Relaxed structures: Fm-3m KCl(110) on C2/c Lu2SiO5(10-1)

6 cells of KCl(110) on 2 of Lu2SiO5(10-1), with [001] along [101]; the film is strained by −0.8% and −1.8% in the plane and +0.9% along its normal. The learned potential PET-MAD placed the film on the substrate, for up to three pairs of terminations. DFT then relaxed up to 6 Å on each side of the interface, with the rest of the substrate held and the rest of the film rigid, and the same atoms of each slab alone.

The interface (54 Cl, 54 K, 64 Lu, 160 O and 32 Si atoms), relaxed in r2SCAN+rVV10:
364
Lattice="0 12.253 0 -13.1278 0 0 0 0 53.76" pbc="T T F"
O -10.299 3.029 7.2
O -3.735 3.029 7.2
O -12.667 9.154 7.189
O -6.103 9.154 7.189
O -11.415 0.48 7.349
O -4.851 0.48 7.349
O -11.55 6.607 7.35
O -4.986 6.607 7.35
Lu -11.517 4.588 7.927
Lu -4.953 4.588 7.927
Lu -11.453 10.714 7.927
Lu -4.889 10.714 7.927
Si -10.614 1.693 8.047
Si -4.05 1.693 8.047
Si -12.356 7.82 8.041
Si -5.792 7.82 8.041
O -6.983 4.114 8.148
O -0.419 4.114 8.148
O -9.423 10.239 8.151
O -2.859 10.239 8.151
O -9.267 1.162 8.849
O -2.703 1.162 8.849
O -7.14 7.288 8.84
O -0.576 7.288 8.84
Lu -7.283 2.132 8.906
Lu -0.719 2.132 8.906
Lu -9.127 8.257 8.906
Lu -2.563 8.257 8.906
O -11.649 2.293 9.219
O -5.085 2.293 9.219
O -11.326 8.423 9.217
O -4.762 8.423 9.217
O -9.445 6.1 9.579
O -2.881 6.1 9.579
O -6.963 12.227 9.576
O -0.399 12.227 9.576
Lu -7.422 5.306 9.902
Lu -0.858 5.306 9.902
Lu -8.985 11.431 9.905
Lu -2.421 11.431 9.905
O -11.79 5.066 10.089
O -5.226 5.066 10.089
O -11.18 11.191 10.09
O -4.616 11.191 10.09
O -7.303 3.161 10.725
O -0.739 3.161 10.725
O -9.109 9.286 10.726
O -2.545 9.286 10.726
Si -10.448 5.697 10.789
Si -3.884 5.697 10.789
Si -12.523 11.823 10.787
Si -5.959 11.823 10.787
Lu -11.511 2.904 11.297
Lu -4.947 2.904 11.297
Lu -11.461 9.032 11.296
Lu -4.897 9.032 11.296
O -9.869 4.393 11.549
O -3.305 4.393 11.549
O -13.106 10.518 11.545
O -6.542 10.518 11.545
O -12.199 0.799 11.758
O -5.635 0.799 11.758
O -10.774 6.926 11.757
O -4.21 6.926 11.757
O -7.521 5.614 12.187
O -0.958 5.614 12.187
O -8.887 11.74 12.188
O -2.323 11.74 12.188
O -9.814 1.993 12.466
O -3.25 1.993 12.466
O -6.596 8.121 12.468
O -0.032 8.121 12.468
Lu -8.164 3.484 12.676
Lu -1.6 3.484 12.676
Lu -8.246 9.611 12.676
Lu -1.682 9.611 12.676
Si -9.238 0.679 13.221
Si -2.674 0.679 13.221
O -12.484 3.15 13.168
O -5.92 3.15 13.168
Si -7.172 6.806 13.221
Si -0.608 6.806 13.221
O -10.489 9.276 13.168
O -3.925 9.276 13.168
Lu -12.31 1.051 13.926
Lu -5.746 1.051 13.926
Lu -10.664 7.177 13.926
Lu -4.1 7.177 13.926
O -7.929 1.282 14.008
O -1.365 1.282 14.008
O -8.481 7.409 14.008
O -1.917 7.409 14.008
O -10.315 0.205 14.339
O -3.751 0.205 14.339
O -12.659 6.331 14.339
O -6.095 6.331 14.339
O -10.315 5.099 14.565
O -3.751 5.099 14.565
O -12.659 11.226 14.565
O -6.095 11.226 14.565
O -7.929 4.022 14.897
O -1.365 4.022 14.897
O -8.481 10.148 14.897
O -1.917 10.148 14.897
Lu -12.31 4.253 14.978
Lu -5.746 4.253 14.978
Lu -10.664 10.38 14.978
Lu -4.1 10.38 14.978
O -12.484 2.154 15.737
O -5.92 2.154 15.737
Si -9.238 4.625 15.684
Si -2.674 4.625 15.684
O -10.489 8.281 15.737
O -3.925 8.281 15.737
Si -7.172 10.751 15.684
Si -0.608 10.751 15.684
Lu -8.164 1.82 16.228
Lu -1.6 1.82 16.228
Lu -8.246 7.946 16.228
Lu -1.682 7.946 16.228
O -9.808 3.302 16.436
O -3.244 3.302 16.436
O -6.602 9.429 16.436
O -0.038 9.429 16.436
O -8.863 5.84 16.677
O -2.299 5.84 16.677
O -7.547 11.967 16.677
O -0.983 11.967 16.677
O -12.145 4.529 17.16
O -5.581 4.529 17.16
O -10.829 10.656 17.16
O -4.265 10.656 17.16
O -9.884 0.941 17.4
O -3.32 0.941 17.4
O -13.09 7.067 17.4
O -6.526 7.067 17.4
Lu -11.528 2.423 17.608
Lu -4.964 2.423 17.608
Lu -11.446 8.55 17.608
Lu -4.882 8.55 17.608
O -7.208 2.089 18.1
O -0.643 2.089 18.1
O -9.202 8.215 18.1
O -2.638 8.215 18.1
Si -12.52 5.745 18.153
Si -5.956 5.745 18.153
Si -10.454 11.871 18.153
Si -3.89 11.871 18.153
O -11.763 0.222 18.94
O -5.199 0.222 18.94
Lu -9.028 6.117 18.858
Lu -2.464 6.117 18.858
O -11.211 6.348 18.94
O -4.647 6.348 18.94
Lu -7.382 12.243 18.858
Lu -0.818 12.243 18.858
O -7.033 5.27 19.271
O -0.469 5.27 19.271
O -9.377 11.397 19.271
O -2.813 11.397 19.271
O -9.377 4.038 19.498
O -2.813 4.038 19.498
O -7.033 10.165 19.498
O -0.469 10.165 19.498
O -11.763 2.961 19.829
O -5.199 2.961 19.829
O -11.211 9.087 19.829
O -4.647 9.087 19.829
Lu -7.382 3.192 19.91
Lu -0.818 3.192 19.91
Lu -9.028 9.319 19.91
Lu -2.464 9.319 19.91
Si -10.454 3.564 20.616
Si -3.89 3.564 20.616
Si -12.52 9.69 20.616
Si -5.956 9.69 20.616
O -7.208 1.093 20.669
O -0.643 1.093 20.669
O -9.202 7.22 20.669
O -2.638 7.22 20.669
Lu -11.527 0.728 21.147
Lu -11.445 6.87 21.144
Lu -4.937 0.718 21.156
Lu -4.903 6.837 21.157
O -9.901 2.235 21.375
O -3.328 2.241 21.382
O -13.075 8.366 21.383
O -6.518 8.365 21.378
O -10.779 4.776 21.633
O -12.173 10.89 21.645
O -4.25 4.756 21.654
O -5.622 10.891 21.657
O -2.328 9.608 22.047
O -7.538 3.462 22.073
O -0.938 3.453 22.054
O -8.849 9.597 22.087
O -13.089 5.983 22.327
O -6.641 5.988 22.278
O -9.806 12.114 22.289
O -3.209 12.127 22.297
Lu -8.193 1.35 22.494
Lu -1.607 1.355 22.516
Lu -1.656 7.42 22.509
Lu -8.235 7.466 22.516
O -12.441 0.999 23.035
O -10.53 7.194 23.033
O -5.843 1.02 23.05
Si -7.17 4.676 23.074
Si -0.6 4.673 23.066
O -4.03 7.147 23.055
Si -9.259 10.804 23.074
Si -2.687 10.795 23.077
O -1.941 5.327 23.703
Lu -10.704 5.086 23.843
Lu -4.025 5.099 23.932
O -8.482 5.285 23.867
Lu -12.361 11.151 23.875
Lu -5.797 11.207 23.904
O -7.98 11.435 23.899
O -1.399 11.388 23.92
O -3.834 10.374 24.15
O -12.646 4.168 24.164
O -6.046 4.23 24.163
O -10.366 10.316 24.157
O -1.934 8.331 24.413
O -7.929 2.026 24.528
O -1.377 1.996 24.592
O -8.433 8.013 24.636
O -10.355 3.086 24.712
Lu -12.307 2.073 24.762
Lu -5.781 2.118 24.77
Lu -10.639 8.219 24.795
Lu -4.051 8.261 24.757
O -6.056 9.2 24.928
O -3.797 3.062 24.993
O -12.614 9.135 24.964
O -12.591 0.136 25.605
Si -9.052 2.602 25.569
O -10.399 6.288 25.627
Si -0.917 8.656 25.636
O -6.119 0.212 25.674
Si -2.42 2.551 25.729
O -3.765 6.37 25.691
Si -7.392 8.687 25.722
Lu -8.428 5.86 26.095
Lu -8.098 11.966 26.126
Lu -1.393 11.893 26.195
O -8.37 3.784 26.428
O -8.186 9.891 26.444
O -9.462 1.318 26.458
O -1.703 3.749 26.543
O -0.787 7.321 26.533
O -1.567 9.843 26.525
O -2.672 1.275 26.701
O -7.086 7.457 26.736
Lu -2.121 5.745 26.846
K -4.976 8.232 28.558
K -4.399 1.92 28.652
Cl -4.048 5.265 28.68
Cl -0.366 11.859 28.731
K -8.983 2.642 28.808
K -0.497 2.612 28.758
Cl -8.96 5.774 28.791
K -0.386 8.727 28.815
K -8.777 8.809 28.812
Cl -8.583 11.855 28.84
Cl -4.527 11.18 28.851
Cl -0.451 5.592 29.032
K -11.107 11.758 30.842
Cl -6.669 2.422 30.895
Cl -11.227 2.555 30.908
K -6.676 5.449 30.918
Cl -11.148 8.701 30.883
K -11.171 5.624 30.956
Cl -2.494 8.436 31.001
K -2.433 11.498 31.014
Cl -2.453 2.332 31.063
Cl -6.749 8.483 31.056
K -6.597 11.573 31.055
K -2.425 5.407 31.244
K -8.947 2.444 33.162
K -4.6 2.403 33.248
K -0.195 2.418 33.218
Cl -8.933 5.498 33.151
K -8.974 8.571 33.207
K -0.204 8.568 33.185
Cl -8.95 11.641 33.165
Cl -0.156 11.615 33.17
Cl -4.638 5.468 33.278
Cl -0.153 5.5 33.271
K -4.58 8.541 33.251
Cl -4.545 11.604 33.301
Cl -11.136 2.439 35.442
Cl -6.76 2.439 35.442
Cl -2.385 2.439 35.442
K -11.136 5.502 35.442
K -6.76 5.502 35.442
K -2.385 5.502 35.442
Cl -11.136 8.565 35.442
Cl -6.76 8.565 35.442
Cl -2.385 8.565 35.442
K -11.136 11.629 35.442
K -6.76 11.629 35.442
K -2.385 11.629 35.442
K -8.948 2.439 37.668
K -4.572 2.439 37.668
K -0.197 2.439 37.668
Cl -8.948 5.502 37.668
Cl -4.572 5.502 37.668
Cl -0.197 5.502 37.668
K -8.948 8.565 37.668
K -4.572 8.565 37.668
K -0.197 8.565 37.668
Cl -8.948 11.629 37.668
Cl -4.572 11.629 37.668
Cl -0.197 11.629 37.668
Cl -11.136 2.439 39.894
Cl -6.76 2.439 39.894
Cl -2.385 2.439 39.894
K -11.136 5.502 39.894
K -6.76 5.502 39.894
K -2.385 5.502 39.894
Cl -11.136 8.565 39.894
Cl -6.76 8.565 39.894
Cl -2.385 8.565 39.894
K -11.136 11.629 39.894
K -6.76 11.629 39.894
K -2.385 11.629 39.894
K -8.948 2.439 42.12
K -4.572 2.439 42.12
K -0.197 2.439 42.12
Cl -8.948 5.502 42.12
Cl -4.572 5.502 42.12
Cl -0.197 5.502 42.12
K -8.948 8.565 42.12
K -4.572 8.565 42.12
K -0.197 8.565 42.12
Cl -8.948 11.629 42.12
Cl -4.572 11.629 42.12
Cl -0.197 11.629 42.12
Cl -11.138 2.443 44.367
Cl -6.762 2.443 44.367
Cl -2.386 2.443 44.367
K -11.131 5.505 44.375
K -6.756 5.505 44.375
K -2.38 5.505 44.375
Cl -11.138 8.569 44.367
Cl -6.762 8.569 44.367
Cl -2.386 8.569 44.367
K -11.131 11.631 44.375
K -6.756 11.631 44.375
K -2.38 11.631 44.375
K -8.953 2.437 46.478
K -4.577 2.437 46.478
K -0.201 2.437 46.478
Cl -8.94 5.501 46.531
Cl -4.564 5.501 46.531
Cl -0.188 5.501 46.531
K -8.953 8.564 46.478
K -4.577 8.564 46.478
K -0.201 8.564 46.478
Cl -8.94 11.627 46.531
Cl -4.564 11.627 46.531
Cl -0.188 11.627 46.531

The strained slab of Fm-3m KCl(110) alone (54 Cl and 54 K atoms), relaxed in r2SCAN+rVV10:
108
Lattice="0 12.253 0 -13.1278 0 0 0 0 32" pbc="T T F"
Cl -8.932 5.465 7.138
Cl -4.555 5.451 7.136
Cl -0.18 5.474 7.136
Cl -8.939 11.591 7.139
Cl -4.564 11.577 7.14
Cl -0.188 11.598 7.136
K -8.942 2.402 7.209
K -4.567 2.387 7.208
K -0.191 2.412 7.206
K -8.948 8.528 7.21
K -4.572 8.515 7.209
K -0.195 8.537 7.207
Cl -11.131 2.407 9.329
Cl -6.753 2.399 9.329
Cl -2.377 2.402 9.329
K -11.123 5.47 9.29
K -6.745 5.462 9.289
K -2.369 5.463 9.288
Cl -11.134 8.533 9.329
Cl -6.758 8.524 9.332
Cl -2.382 8.527 9.329
K -11.131 11.598 9.289
K -6.755 11.582 9.294
K -2.377 11.59 9.289
Cl -8.938 11.594 11.549
K -8.94 2.405 11.571
K -4.565 2.402 11.573
K -0.189 2.403 11.572
Cl -8.938 5.465 11.551
Cl -4.562 5.466 11.551
Cl -0.186 5.469 11.553
K -8.942 8.527 11.573
K -4.565 8.528 11.573
K -0.193 8.53 11.571
Cl -4.564 11.594 11.551
Cl -0.189 11.594 11.55
Cl -11.128 2.404 13.775
Cl -6.752 2.404 13.775
Cl -2.377 2.404 13.775
K -11.128 5.467 13.775
K -6.752 5.467 13.775
K -2.377 5.467 13.775
Cl -11.128 8.53 13.775
Cl -6.752 8.53 13.775
Cl -2.377 8.53 13.775
K -11.128 11.594 13.775
K -6.752 11.594 13.775
K -2.377 11.594 13.775
K -8.94 2.404 16.001
K -4.564 2.404 16.001
K -0.189 2.404 16.001
Cl -8.94 5.467 16.001
Cl -4.564 5.467 16.001
Cl -0.189 5.467 16.001
K -8.94 8.53 16.001
K -4.564 8.53 16.001
K -0.189 8.53 16.001
Cl -8.94 11.594 16.001
Cl -4.564 11.594 16.001
Cl -0.189 11.594 16.001
Cl -11.128 2.404 18.227
Cl -6.752 2.404 18.227
Cl -2.377 2.404 18.227
K -11.128 5.467 18.227
K -6.752 5.467 18.227
K -2.377 5.467 18.227
Cl -11.128 8.53 18.227
Cl -6.752 8.53 18.227
Cl -2.377 8.53 18.227
K -11.128 11.594 18.227
K -6.752 11.594 18.227
K -2.377 11.594 18.227
K -8.94 2.404 20.453
K -4.564 2.404 20.453
K -0.189 2.404 20.453
Cl -8.94 5.467 20.453
Cl -4.564 5.467 20.453
Cl -0.189 5.467 20.453
K -8.94 8.53 20.453
K -4.564 8.53 20.453
K -0.189 8.53 20.453
Cl -8.94 11.594 20.453
Cl -4.564 11.594 20.453
Cl -0.189 11.594 20.453
Cl -11.13 2.408 22.7
Cl -6.754 2.408 22.7
Cl -2.378 2.408 22.7
K -11.123 5.47 22.708
K -6.748 5.47 22.708
K -2.372 5.47 22.708
Cl -11.13 8.534 22.7
Cl -6.754 8.534 22.7
Cl -2.378 8.534 22.7
K -11.123 11.596 22.708
K -6.748 11.596 22.708
K -2.372 11.596 22.708
K -8.945 2.402 24.811
K -4.569 2.402 24.811
K -0.193 2.402 24.811
K -8.945 8.529 24.811
K -4.569 8.529 24.811
K -0.193 8.529 24.811
Cl -8.932 5.466 24.864
Cl -4.556 5.466 24.864
Cl -0.18 5.466 24.864
Cl -8.932 11.592 24.864
Cl -4.556 11.592 24.864
Cl -0.18 11.592 24.864
